Relaxed point defects in Zr15Sn14Sb2Ni16 (I-42m)

Each is one defect in a periodic cell, named by the atoms that it adds and removes. Nearby atoms may have rearranged, and its site needn't be the most stable one. Unless it was free, the lattice is the bulk crystal's, which may come from another functional.

One Zr vacancy (Ni32Sb4Sn28Zr29), relaxed in r2SCAN:
93
Lattice="0 0 -12.2089 12.2128 0 0 0 -12.2128 0" pbc="T T T"
Zr 6.127 -12.204 -12.2
Zr 9.154 -9.168 -12.197
Zr 0.008 -6.12 -12.204
Zr 3.042 -3.059 -12.163
Sn 0.003 -2.995 -12.207
Sn 3.054 -0.022 -12.207
Ni 1.53 -10.751 -10.686
Ni 7.622 -10.705 -10.677
Ni 4.566 -7.652 -10.693
Ni 10.719 -7.642 -10.676
Ni 1.513 -4.611 -10.667
Ni 7.633 -4.581 -10.691
Ni 4.607 -1.527 -10.706
Ni 10.684 -1.536 -10.651
Sb 6.027 -12.209 -9.157
Zr 9.153 -12.203 -9.167
Sn 3.064 -9.255 -9.164
Sn 9.165 -9.169 -9.159
Zr 6.105 -9.144 -9.165
Zr 3.072 -6.119 -9.158
Zr 9.132 -6.114 -9.156
Sb 12.21 -6.118 -9.158
Zr 6.106 -3.061 -9.158
Sn 9.161 -3.059 -9.159
Zr 0.024 -3.037 -9.174
Sn 0.007 -0.025 -9.162
Zr 12.199 -9.205 -9.138
Sn 6.097 -6.103 -9.069
Sn 3.049 -2.966 -9.143
Ni 7.674 -7.673 -7.689
Ni 1.504 -7.635 -7.661
Ni 4.539 -4.546 -7.67
Ni 7.614 -1.506 -7.652
Ni 4.613 -10.661 -7.623
Ni 10.685 -10.685 -7.629
Ni 10.702 -4.599 -7.647
Ni 1.491 -1.536 -7.612
Sn 3.054 -12.21 -6.187
Zr 0.006 -12.198 -6.082
Zr 6.091 -12.198 -6.119
Sn 9.152 -12.207 -6.105
Zr 3.045 -9.16 -6.127
Sn 12.199 -9.151 -6.099
Zr 9.14 -9.145 -6.097
Sn 6.101 -9.022 -6.106
Zr -0.001 -6.107 -6.111
Sn 3.136 -6.101 -6.115
Sn 9.048 -6.098 -6.107
Sn 6.102 -3.138 -6.111
Zr 9.143 -3.05 -6.121
Sn 12.194 -3.059 -6.098
Zr 3.057 -3.039 -6.082
Ni 1.515 -10.692 -4.577
Ni 7.608 -10.683 -4.575
Ni 10.695 -7.602 -4.572
Ni 1.506 -4.591 -4.562
Ni 4.592 -1.505 -4.567
Ni 10.696 -1.514 -4.574
Ni 4.517 -7.671 -4.542
Ni 7.679 -4.519 -4.539
Sn 6.104 -6.098 -3.171
Zr 3.026 -12.201 -3.075
Sb 6.109 -12.206 -3.059
Sn 3.037 -9.168 -3.065
Zr 12.206 -9.186 -3.056
Zr 6.094 -9.123 -3.072
Sn 9.143 -9.134 -3.054
Zr 3.074 -6.112 -3.06
Zr 9.125 -6.089 -3.067
Sb 12.205 -6.104 -3.051
Zr 6.114 -3.072 -3.068
Sn 9.175 -3.034 -3.055
Zr 9.185 -12.194 -3.048
Sn 3.069 -3.058 -3.034
Zr 0.01 -3.01 -3.04
Sn 0 -12.207 -2.945
Ni 10.646 -10.628 -1.562
Ni 4.596 -10.698 -1.546
Ni 1.503 -7.64 -1.526
Ni 7.622 -7.616 -1.531
Ni 4.583 -4.587 -1.525
Ni 10.712 -4.588 -1.533
Ni 1.563 -1.534 -1.522
Ni 7.628 -1.502 -1.536
Sn 9.261 -12.208 -0.002
Sn 12.196 -9.27 -0.014
Zr 3.073 -9.182 -0.039
Sn 6.113 -9.156 -0.014
Sn 3.053 -6.119 -0.004
Zr 6.101 -6.109 -0.003
Sn 9.164 -6.105 -0.009
Sn 6.113 -3.06 -0.019
Zr 9.172 -3.032 -0.014

One Ni vacancy (Ni31Sb4Sn28Zr30), relaxed in r2SCAN:
93
Lattice="0 0 -12.2089 12.2128 0 0 0 -12.2128 0" pbc="T T T"
Zr 6.113 -12.207 -12.204
Sn 9.247 -12.211 -12.207
Zr 3.012 -9.201 -12.152
Sn 6.09 -9.157 -12.204
Zr 9.153 -9.171 -12.187
Zr 0.006 -6.099 -12.204
Sn 3.056 -6.123 -12.204
Zr 6.107 -6.106 -12.2
Zr 3.042 -3.06 -12.187
Sn 0.002 -2.966 -12.207
Ni 7.621 -10.707 -10.673
Ni 4.589 -7.624 -10.686
Ni 10.728 -7.635 -10.666
Ni 1.506 -4.592 -10.673
Ni 7.627 -4.586 -10.685
Ni 4.578 -1.485 -10.666
Ni 10.647 -1.566 -10.645
Sb 6.086 -12.207 -9.155
Zr 2.971 -12.124 -9.203
Zr 0.089 -9.242 -9.203
Sn 9.209 -9.176 -9.156
Sb 0.006 -6.127 -9.155
Zr 9.138 -6.119 -9.154
Zr 6.093 -3.075 -9.154
Sn 9.144 -3.069 -9.162
Zr -0.001 -3.04 -9.167
Sn 3.037 -3.004 -9.156
Zr 9.173 -0.001 -9.167
Sn 12.184 -0.029 -9.243
Sn 3.082 -9.131 -9.144
Zr 6.134 -9.126 -9.142
Zr 3.086 -6.079 -9.142
Sn 6.111 -6.102 -9.033
Ni 7.7 -7.69 -7.682
Ni 4.523 -4.513 -7.682
Ni 4.6 -10.702 -7.642
Ni 10.71 -10.689 -7.639
Ni 1.511 -7.613 -7.642
Ni 10.705 -4.604 -7.645
Ni 1.524 -1.503 -7.639
Ni 7.609 -1.508 -7.645
Zr 0.003 -12.21 -6.095
Sn 3.057 -12.208 -6.124
Zr 6.107 -12.205 -6.105
Sn 0.005 -9.156 -6.124
Zr 9.156 -9.156 -6.095
Zr 3.067 -9.145 -6.1
Sn 6.11 -9.044 -6.101
Zr 0.008 -6.106 -6.105
Sn 3.169 -6.103 -6.101
Sn 9.063 -6.107 -6.105
Sn 6.106 -3.15 -6.105
Zr 3.057 -3.057 -6.095
Zr 9.15 -3.063 -6.122
Sn 12.211 -3.052 -6.108
Sn 9.161 -0.002 -6.108
Ni 1.519 -10.693 -4.578
Ni 7.614 -10.701 -4.566
Ni 10.705 -7.617 -4.571
Ni 1.512 -4.599 -4.566
Ni 4.596 -1.507 -4.571
Ni 10.695 -1.518 -4.58
Ni 4.524 -7.689 -4.519
Ni 7.678 -4.535 -4.538
Sn 6.106 -6.107 -3.154
Zr 3.025 -12.211 -3.059
Zr 0.002 -9.188 -3.059
Zr 6.096 -9.136 -3.056
Sn 9.145 -9.149 -3.051
Zr 3.077 -6.117 -3.056
Zr 9.132 -6.104 -3.062
Sn 3.064 -3.068 -3.051
Zr 6.109 -3.081 -3.062
Sn 9.172 -3.041 -3.055
Sn 0.002 -12.21 -2.958
Zr 9.188 -12.209 -3.044
Sn 3.039 -9.174 -3.023
Sb 0 -6.11 -3.05
Zr 0.004 -3.025 -3.044
Sb 6.103 0 -3.05
Ni 10.651 -10.641 -1.559
Ni 1.572 -1.562 -1.559
Ni 4.583 -10.699 -1.52
Ni 1.514 -7.63 -1.52
Ni 7.624 -7.63 -1.52
Ni 4.583 -4.589 -1.52
Ni 10.709 -4.595 -1.535
Ni 7.618 -1.504 -1.535
Sn 12.186 -9.244 -0.029
Sn 9.165 -6.112 -0.001
Sn 6.101 -3.048 -0.001
Zr 9.168 -3.045 -0.015
Sn 2.969 -0.027 -0.029

One Sn vacancy (Ni32Sb4Sn27Zr30), relaxed in r2SCAN:
93
Lattice="0 0 -12.2089 12.2128 0 0 0 -12.2128 0" pbc="T T T"
Sn 6.1 -9.165 -12.184
Zr 9.161 -9.166 -12.202
Zr 3.036 -3.063 -12.201
Sn 12.2 -2.952 -12.188
Ni 7.627 -10.711 -10.676
Ni 4.577 -7.626 -10.692
Ni 10.71 -7.626 -10.677
Ni 1.508 -4.592 -10.681
Ni 7.61 -4.582 -10.688
Ni 4.595 -1.501 -10.68
Ni 1.541 -10.609 -10.609
Ni 10.627 -1.588 -10.627
Sn 12.198 -0.021 -9.264
Sb 6.1 -12.187 -9.159
Zr 0.038 -9.211 -9.185
Sn 3.096 -9.151 -9.16
Sn 9.186 -9.176 -9.156
Zr 3.078 -6.095 -9.151
Sb 12.21 -6.115 -9.156
Zr 6.069 -3.052 -9.175
Sn 9.128 -3.076 -9.15
Sn 3.009 -3.028 -9.168
Zr 12.19 -3.033 -9.157
Zr 9.18 -0.014 -9.163
Zr 3.015 -12.209 -9.147
Zr 6.126 -9.121 -9.137
Zr 9.127 -6.117 -9.149
Sn 6.102 -6.094 -9.044
Ni 7.682 -7.681 -7.675
Ni 4.509 -4.511 -7.695
Ni 4.591 -10.707 -7.64
Ni 10.696 -10.699 -7.635
Ni 1.524 -7.618 -7.645
Ni 10.697 -4.606 -7.636
Ni 1.521 -1.511 -7.631
Ni 7.597 -1.509 -7.644
Zr 3.058 -9.153 -6.113
Zr 9.146 -9.152 -6.094
Sn 12.209 -9.157 -6.113
Sn 6.102 -9.053 -6.093
Zr 0.007 -6.106 -6.104
Sn 3.173 -6.106 -6.104
Sn 9.058 -6.106 -6.104
Sn 6.102 -3.16 -6.116
Zr 3.058 -3.06 -6.096
Zr 9.146 -3.061 -6.115
Sn 12.209 -3.055 -6.096
Sn 3.051 0 -6.104
Zr 6.102 0 -6.104
Sn 9.155 0 -6.104
Zr 12.208 0 -6.104
Ni 1.521 -10.702 -4.578
Ni 7.597 -10.704 -4.565
Ni 10.697 -7.607 -4.572
Ni 1.524 -4.595 -4.564
Ni 4.591 -1.506 -4.569
Ni 10.696 -1.514 -4.574
Ni 4.509 -7.702 -4.514
Ni 7.682 -4.532 -4.534
Sn 6.102 -6.119 -3.165
Zr 12.19 -9.18 -3.052
Sn 9.128 -9.137 -3.059
Zr 3.078 -6.117 -3.058
Zr 9.127 -6.096 -3.059
Sb 12.21 -6.098 -3.053
Zr 6.126 -3.092 -3.072
Sn 9.186 -3.037 -3.053
Zr 3.015 -0.004 -3.062
Sb 6.1 -0.026 -3.05
Zr 9.18 -12.199 -3.046
Sn 3.009 -9.185 -3.041
Zr 6.069 -9.161 -3.034
Sn 3.096 -3.062 -3.049
Zr 0.038 -3.002 -3.024
Sn 12.198 -12.192 -2.945
Ni 10.627 -10.625 -1.582
Ni 1.541 -1.603 -1.599
Ni 4.595 -10.712 -1.529
Ni 1.508 -7.621 -1.528
Ni 7.61 -7.63 -1.521
Ni 4.577 -4.587 -1.517
Ni 10.71 -4.587 -1.532
Ni 7.627 -1.502 -1.533
Sn 12.2 -9.261 -0.021
Zr 3.036 -9.149 -0.008
Sn 3.049 -6.106 0
Zr 6.101 -6.106 0
Sn 9.155 -6.106 0
Zr 12.208 -6.106 0
Sn 6.1 -3.048 -0.025
Zr 9.161 -3.047 -0.007
Zr 6.161 0 0
Sn 9.292 0 0

One Sb vacancy (Ni32Sb3Sn28Zr30), relaxed in r2SCAN:
93
Lattice="0 0 -12.2089 12.2128 0 0 0 -12.2128 0" pbc="T T T"
Zr 9.182 -9.145 -12.172
Zr 0 -6.106 -12.198
Sn 3.054 -6.132 -12.207
Sn 9.159 -6.081 -12.207
Zr 3.031 -3.068 -12.172
Zr 6.106 0 -12.208
Ni 7.622 -10.705 -10.67
Ni 10.676 -7.657 -10.709
Ni 4.589 -7.62 -10.679
Ni 1.537 -4.556 -10.709
Ni 7.624 -4.593 -10.679
Ni 4.591 -1.508 -10.67
Ni 1.567 -10.641 -10.633
Ni 10.646 -1.572 -10.633
Sn 0 0 -9.256
Zr 3.028 -12.205 -9.165
Zr 0.018 -9.185 -9.169
Sn 3.074 -9.142 -9.182
Sn 9.139 -3.071 -9.182
Zr 12.195 -3.028 -9.169
Sb 6.106 0 -9.157
Zr 9.185 -0.007 -9.165
Sn 9.177 -9.18 -9.132
Zr 6.114 -9.134 -9.149
Zr 3.078 -6.089 -9.144
Sn 6.106 -6.106 -9.058
Zr 9.135 -6.124 -9.144
Zr 6.099 -3.079 -9.149
Sn 3.036 -3.032 -9.132
Ni 7.678 -7.673 -7.68
Ni 4.535 -4.539 -7.68
Ni 4.598 -10.697 -7.644
Ni 10.699 -10.695 -7.634
Ni 1.55 -7.644 -7.604
Ni 10.663 -4.569 -7.604
Ni 1.514 -1.518 -7.634
Ni 7.615 -1.516 -7.644
Sn 3.054 -12.207 -6.103
Zr 9.145 -9.158 -6.086
Sn 12.188 -9.161 -6.106
Zr 3.039 -9.137 -6.142
Sn 6.099 -9.063 -6.104
Zr 0 -6.106 -6.115
Sn 3.155 -6.085 -6.102
Sn 9.058 -6.128 -6.102
Sn 0.025 -3.052 -6.106
Zr 3.068 -3.055 -6.086
Sn 6.114 -3.15 -6.104
Zr 9.174 -3.076 -6.142
Zr 0 0 -6.103
Zr 6.106 0 -6.106
Sn 9.159 -0.006 -6.103
Ni 1.512 -10.691 -4.581
Ni 7.611 -10.7 -4.568
Ni 10.704 -7.602 -4.573
Ni 1.509 -4.611 -4.573
Ni 4.602 -1.513 -4.568
Ni 10.701 -1.522 -4.581
Ni 4.524 -7.681 -4.542
Ni 7.688 -4.532 -4.542
Sn 6.106 -6.106 -3.17
Sn 3.036 -9.178 -3.059
Zr 6.097 -9.132 -3.062
Sb 0 -6.106 -3.052
Zr 3.077 -6.116 -3.058
Zr 9.136 -6.096 -3.058
Zr 6.116 -3.081 -3.062
Sn 9.177 -3.035 -3.059
Sb 6.106 0 -3.052
Zr 9.187 -12.203 -3.043
Zr 12.203 -9.183 -3.047
Sn 9.142 -9.142 -3.046
Sn 3.071 -3.071 -3.046
Zr 0.01 -3.029 -3.047
Zr 3.026 -0.01 -3.043
Sn 0 0 -2.934
Ni 10.638 -10.631 -1.563
Ni 1.575 -1.582 -1.563
Ni 4.594 -10.709 -1.536
Ni 1.496 -7.615 -1.532
Ni 7.628 -7.618 -1.524
Ni 4.585 -4.595 -1.524
Ni 10.717 -4.597 -1.532
Ni 7.619 -1.504 -1.536
Sn 9.256 -12.205 0
Sn 0.022 -9.261 -0.002
Zr 3.052 -9.175 -0.019
Sn 6.112 -9.16 -0.001
Zr 6.106 -6.106 -0.002
Sn 6.101 -3.053 -0.001
Zr 9.161 -3.038 -0.019
Sn 12.191 -2.951 -0.002
Sn 2.957 -0.008 0
